Relaxed structures from a DFT study of the aqueous cleavage of the Ge-Ge bond of GeH2(GeH3)-GeH3 (a cluster model of germanium) by OH⁻ with N(CH3)4⁺; 3 further explicit waters, its parts already together

They can include metastable forms and fragments. Learned potentials proposed many of the starting structures.

The reactants' complex (4 C, 3 Ge, 27 H, 1 N and 4 O atoms, singlet), relaxed in B3LYP-D4 in a continuum of water:
39
pbc="F F F"
Ge -1.735 -2.17 -2.346
Ge -3.14 -0.543 -1.19
Ge -3.306 -1.015 1.194
O -1.263 2.528 0.934
C 1.253 0.005 2.131
N 1.537 -0.853 0.935
C 0.878 -0.258 -0.273
C 3.017 -0.923 0.709
C 1.001 -2.232 1.17
O 2.81 3.078 0.005
O 0.391 3.284 -0.942
O -0.068 1.69 -2.964
H -0.902 -2.988 -1.341
H -0.764 -1.479 -3.326
H -2.611 -3.154 -3.151
H -2.575 0.882 -1.388
H -4.555 -0.552 -1.813
H -4.358 -0.11 1.871
H -1.954 -0.79 1.895
H -3.723 -2.485 1.417
H -1.802 1.834 0.527
H 0.168 0.045 2.279
H 1.647 1.009 1.938
H 1.745 -0.44 3.003
H 1.278 0.749 -0.426
H 1.095 -0.894 -1.138
H -0.201 -0.214 -0.094
H 3.389 0.093 0.535
H 3.205 -1.554 -0.168
H 3.486 -1.356 1.6
H -0.081 -2.161 1.33
H 1.493 -2.65 2.057
H 1.216 -2.845 0.287
H 1.86 3.173 -0.352
H 2.704 2.835 0.935
H 0.193 4.2 -1.184
H -0.631 2.828 0.196
H 0.094 2.319 -2.181
H -0.789 1.113 -2.672

The products' complex (4 C, 3 Ge, 27 H, 1 N and 4 O atoms, singlet), relaxed in B3LYP-D4 in a continuum of water:
39
pbc="F F F"
Ge -0.853 -1.53 2.478
Ge 0.14 -2.93 0.733
Ge -2.705 2.605 1.57
O -0.423 -2.459 -0.884
C 1.324 2.53 0.885
N 1.462 1.579 -0.266
C 0.099 1.155 -0.726
C 2.237 0.374 0.175
C 2.182 2.253 -1.392
O 1.353 -1.813 -2.679
O -1.46 -4.403 -2.3
O -2.604 -1.022 -1.014
H -0.331 -0.08 2.442
H -2.391 -1.474 2.344
H -0.534 -2.1 3.881
H 1.689 -2.84 0.797
H -0.248 -4.414 1.001
H -3.985 3.22 2.164
H -1.64 2.475 2.671
H -2.178 3.509 0.444
H 0.676 -2.071 -1.968
H 0.756 3.404 0.547
H 0.789 2.019 1.693
H 2.327 2.826 1.213
H -0.457 2.049 -1.033
H -0.409 0.659 0.107
H 0.214 0.464 -1.567
H 3.233 0.7 0.495
H 1.702 -0.097 1.006
H 2.312 -0.32 -0.67
H 3.173 2.561 -1.038
H 2.277 1.541 -2.22
H 1.599 3.128 -1.705
H -3.028 1.212 1.006
H 1.369 -2.564 -3.288
H -2.32 -4.6 -1.901
H -1.072 -3.665 -1.725
H -2.53 -0.326 -0.346
H -1.747 -1.557 -0.929

An intermediate (4 C, 3 Ge, 27 H, 1 N and 4 O atoms, singlet), relaxed in B3LYP-D4 in a continuum of water:
39
pbc="F F F"
Ge -0.48 -2.586 1.985
Ge 0.864 -2.568 -0.045
Ge 1.47 0.708 -2.92
O 1.725 0.577 2.145
C -1.058 1.238 0.246
N -2.282 1.019 -0.591
C -2.368 2.087 -1.64
C -3.499 1.073 0.28
C -2.198 -0.324 -1.252
O 1.817 -0.997 -0.066
O 4.325 0.226 2.935
O 4.521 -1.299 0.543
H -0.891 -4.035 2.314
H 0.348 -2.028 3.16
H -1.751 -1.733 1.827
H 1.929 -3.685 -0.046
H 0.057 -2.608 -1.355
H 2.576 0.871 -4.068
H 0.27 0.412 -3.936
H 1.161 2.276 -2.817
H 1.71 0.014 1.327
H -1.012 0.45 1.005
H -1.13 2.224 0.719
H -0.179 1.186 -0.407
H -1.47 2.031 -2.267
H -2.425 3.061 -1.14
H -3.267 1.912 -2.242
H -3.417 0.287 1.04
H -4.384 0.909 -0.346
H -3.544 2.061 0.755
H -2.14 -1.091 -0.472
H -1.297 -0.348 -1.875
H -3.096 -0.465 -1.866
H 1.112 0.139 2.753
H 1.711 -0.501 -0.934
H 3.379 0.415 2.712
H 4.77 1.086 2.89
H 3.578 -1.216 0.274
H 4.567 -0.779 1.374
